Relaxed structures: Fm-3m TiN(100) on R-3m Bi(01-12)

5 cells of TiN(100) on 2 of Bi(01-12), with [031] along [20-2-1]; the film is strained by +1.3% and −4.4% in the plane and +0.7% along its normal. The learned potential PET-MAD placed the film on the substrate, for up to three pairs of terminations. DFT then relaxed up to 6 Å on each side of the interface, with the rest of the substrate held and the rest of the film rigid, and the same atoms of each slab alone.

The interface (16 Bi, 30 N and 30 Ti atoms), relaxed in r2SCAN+rVV10:
76
Lattice="4.5237 4.7916 0 -4.5237 4.7916 0 0 0 38.4" pbc="T T F"
Bi -0.009 3.027 7.501
Bi -0.009 7.819 7.501
Bi -2.271 5.047 7.564
Bi 2.253 5.047 7.564
Bi -0.007 2.61 10.577
Bi -2.27 5.342 10.614
Bi 2.254 5.342 10.614
Bi -0.007 7.401 10.577
Bi 2.285 5.044 13.944
Bi -0.086 7.677 13.932
Bi 0.132 2.883 13.962
Bi -2.242 4.827 13.982
Bi 0.206 2.532 17.11
Bi -2.201 5.123 17.069
Bi -0.092 7.324 17.102
Bi 2.314 5.423 17.157
N -0.888 2.214 20.212
N 2.744 4.117 20.204
N 0.025 5.083 20.187
Ti 1.833 6.039 20.243
N -2.692 6.055 20.206
N 0.938 7.974 20.201
Ti 0.024 0.3 20.296
Ti 0.922 3.17 20.259
Ti -1.789 4.138 20.27
Ti -0.874 7.01 20.256
N 0.026 0.297 22.297
Ti -0.885 2.221 22.335
N 0.929 3.169 22.294
N -1.786 4.133 22.294
Ti 2.734 4.126 22.338
Ti 0.029 5.089 22.338
N 1.838 6.043 22.294
Ti -2.681 6.05 22.338
N -0.876 7.007 22.294
Ti 0.932 7.955 22.337
Ti 0.026 0.296 24.407
Ti 0.931 3.175 24.414
Ti -1.781 4.13 24.412
Ti 1.835 6.046 24.414
Ti -0.876 7 24.412
N -0.878 2.212 24.471
N 2.741 4.13 24.47
N 0.027 5.088 24.47
N -2.689 6.047 24.471
N 0.931 7.964 24.47
N 0.028 0.295 26.556
Ti -0.878 2.214 26.588
N 0.932 3.17 26.556
N -1.782 4.128 26.556
Ti 2.741 4.13 26.588
Ti 0.027 5.089 26.588
Ti -2.687 6.047 26.588
N 1.837 6.045 26.556
N -0.877 7.003 26.556
Ti 0.932 7.964 26.588
Ti 0.025 0.295 28.676
N -0.878 2.211 28.698
Ti 0.93 3.17 28.676
Ti -1.785 4.128 28.676
N 2.741 4.128 28.698
N 0.026 5.086 28.698
N -2.688 6.044 28.698
Ti 1.834 6.045 28.676
Ti -0.88 7.003 28.676
N 0.931 7.961 28.698
Ti -0.879 2.211 30.694
Ti 2.74 4.128 30.694
Ti 0.026 5.086 30.694
Ti -2.688 6.044 30.694
Ti 0.931 7.961 30.694
N 0.026 0.296 30.895
N 0.93 3.171 30.895
N -1.784 4.129 30.895
N 1.835 6.046 30.895
N -0.879 7.004 30.895

The strained slab of Fm-3m TiN(100) alone (30 N and 30 Ti atoms), relaxed in r2SCAN+rVV10:
60
Lattice="4.5237 4.7916 0 -4.5237 4.7916 0 0 0 24" pbc="T T F"
N -0.873 2.212 6.628
N 2.746 4.128 6.628
N 0.032 5.087 6.628
N -2.682 6.045 6.628
N 0.937 7.962 6.628
Ti 0.032 0.295 6.817
Ti 0.937 3.17 6.817
Ti -1.778 4.128 6.817
Ti 1.842 6.045 6.817
Ti -0.873 7.003 6.817
N 0.032 0.295 8.797
Ti -0.873 2.212 8.842
N 0.937 3.17 8.797
N -1.777 4.128 8.797
Ti 2.746 4.128 8.842
Ti 0.032 5.087 8.842
Ti -2.682 6.045 8.842
N 1.842 6.045 8.797
N -0.873 7.003 8.797
Ti 0.937 7.962 8.842
Ti 0.033 0.295 10.891
Ti 0.938 3.17 10.891
Ti -1.777 4.128 10.891
Ti 1.842 6.045 10.891
Ti -0.872 7.003 10.891
N -0.872 2.212 10.966
N 2.747 4.128 10.966
N 0.033 5.087 10.966
N -2.682 6.045 10.966
N 0.937 7.962 10.966
N 0.033 0.294 13.049
N 0.938 3.169 13.049
N -1.776 4.128 13.049
N 1.843 6.044 13.049
N -0.872 7.003 13.049
Ti -0.873 2.213 13.081
Ti 2.746 4.13 13.081
Ti 0.032 5.088 13.081
Ti -2.682 6.046 13.081
Ti 0.937 7.963 13.081
Ti 0.03 0.294 15.169
N -0.873 2.21 15.191
Ti 0.935 3.169 15.169
Ti -1.779 4.127 15.169
N 2.746 4.127 15.191
N 0.032 5.085 15.191
N -2.683 6.043 15.191
Ti 1.84 6.044 15.169
Ti -0.875 7.002 15.169
N 0.936 7.96 15.191
Ti -0.874 2.21 17.187
Ti 2.745 4.127 17.187
Ti 0.031 5.085 17.187
Ti -2.683 6.044 17.187
Ti 0.936 7.96 17.187
N 0.031 0.295 17.388
N 0.936 3.17 17.388
N -1.778 4.129 17.388
N 1.84 6.045 17.388
N -0.874 7.004 17.388
